Relaxed structures: Sr2AgAuO4

In Sr2AgAuO4, every Ag atom was replaced by Li, Na or Cu. Each began in the structure of Sr2AgAuO4, and the atoms and the lattice relaxed within its symmetry.

Sr2AgAuO4 (C2/m), relaxed in MS-PBEl (VASP):
{"group": "C2/m", "cell": {"a": 7.302, "b": 9.658, "c": 3.677, "beta": 91.37}, "sites": [["Ag", "2a", 0, 0, 0], ["Au", "2b", 0, 0.5, 0], ["O", "4g", 0, 0.2876, 0], ["O", "4i", 0.2498, 0, 0.7391], ["Sr", "4f", 0.25, 0.25, 0.5]]}

Sr2AgAuO4 (C2/m), relaxed in LDA (SIESTA):
{"group": "C2/m", "cell": {"a": 7.086, "b": 9.414, "c": 3.532, "beta": 91.1}, "sites": [["Ag", "2a", 0, 0, 0], ["Au", "2b", 0, 0.5, 0], ["O", "4g", 0, 0.282, 0], ["O", "4i", 0.2491, 0, 0.707], ["Sr", "4f", 0.25, 0.25, 0.5]]}

Sr2LiAuO4 (P4/mmm), relaxed in MS-PBEl (VASP):
{"group": "P4/mmm", "cell": {"a": 5.751, "c": 3.471}, "sites": [["Au", "1c", 0.5, 0.5, 0], ["Li", "1a", 0, 0, 0], ["O", "4j", 0.2509, 0.2509, 0], ["Sr", "2e", 0, 0.5, 0.5]]}

Sr2LiAuO4 (P4/mmm), relaxed in LDA (SIESTA):
{"group": "P4/mmm", "cell": {"a": 5.638, "c": 3.329}, "sites": [["Au", "1c", 0.5, 0.5, 0], ["Li", "1a", 0, 0, 0], ["O", "4j", 0.2482, 0.2482, 0], ["Sr", "2e", 0, 0.5, 0.5]]}

Sr2NaAuO4 (P4/mmm), relaxed in PBEsol (Quantum ESPRESSO):
{"group": "P4/mmm", "cell": {"a": 5.892, "c": 3.353}, "sites": [["Au", "1c", 0.5, 0.5, 0], ["Na", "1a", 0, 0, 0], ["O", "4j", 0.2598, 0.2598, 0], ["Sr", "2e", 0, 0.5, 0.5]]}

Sr2NaAuO4 (P4/mmm), relaxed in r2SCAN (VASP):
{"group": "P4/mmm", "cell": {"a": 5.914, "c": 3.387}, "sites": [["Au", "1c", 0.5, 0.5, 0], ["Na", "1a", 0, 0, 0], ["O", "4j", 0.2594, 0.2594, 0], ["Sr", "2e", 0, 0.5, 0.5]]}

Sr2NaAuO4 (P4/mmm), relaxed in MS-PBEl (VASP):
{"group": "P4/mmm", "cell": {"a": 5.957, "c": 3.446}, "sites": [["Au", "1c", 0.5, 0.5, 0], ["Na", "1a", 0, 0, 0], ["O", "4j", 0.2604, 0.2604, 0], ["Sr", "2e", 0, 0.5, 0.5]]}

Sr2NaAuO4 (P4/mmm), relaxed in LDA (SIESTA):
{"group": "P4/mmm", "cell": {"a": 5.832, "c": 3.289}, "sites": [["Au", "1c", 0.5, 0.5, 0], ["Na", "1a", 0, 0, 0], ["O", "4j", 0.2577, 0.2577, 0], ["Sr", "2e", 0, 0.5, 0.5]]}

Sr2CuAuO4 (C2/m), relaxed in PBEsol (Quantum ESPRESSO):
{"group": "C2/m", "cell": {"a": 7.041, "b": 9.389, "c": 3.568, "beta": 90.29}, "sites": [["Au", "2b", 0, 0.5, 0], ["Cu", "2a", 0, 0, 0], ["O", "4g", 0, 0.2829, 0], ["O", "4i", 0.2317, 0, 0.7713], ["Sr", "4f", 0.25, 0.25, 0.5]]}

Sr2CuAuO4 (C2/m), relaxed in r2SCAN (VASP):
{"group": "C2/m", "cell": {"a": 7.13, "b": 9.424, "c": 3.594, "beta": 90.28}, "sites": [["Au", "2b", 0, 0.5, 0], ["Cu", "2a", 0, 0, 0], ["O", "4g", 0, 0.2828, 0], ["O", "4i", 0.2328, 0, 0.7801], ["Sr", "4f", 0.25, 0.25, 0.5]]}

Sr2CuAuO4 (C2/m), relaxed in MS-PBEl (VASP):
{"group": "C2/m", "cell": {"a": 7.131, "b": 9.591, "c": 3.653, "beta": 90.41}, "sites": [["Au", "2b", 0, 0.5, 0], ["Cu", "2a", 0, 0, 0], ["O", "4g", 0, 0.2867, 0], ["O", "4i", 0.2331, 0, 0.779], ["Sr", "4f", 0.25, 0.25, 0.5]]}

Sr2CuAuO4 (C2/m), relaxed in LDA (SIESTA):
{"group": "C2/m", "cell": {"a": 7.064, "b": 9.142, "c": 3.513, "beta": 90.33}, "sites": [["Au", "2b", 0, 0.5, 0], ["Cu", "2a", 0, 0, 0], ["O", "4g", 0, 0.275, 0], ["O", "4i", 0.2319, 0, 0.7709], ["Sr", "4f", 0.25, 0.25, 0.5]]}
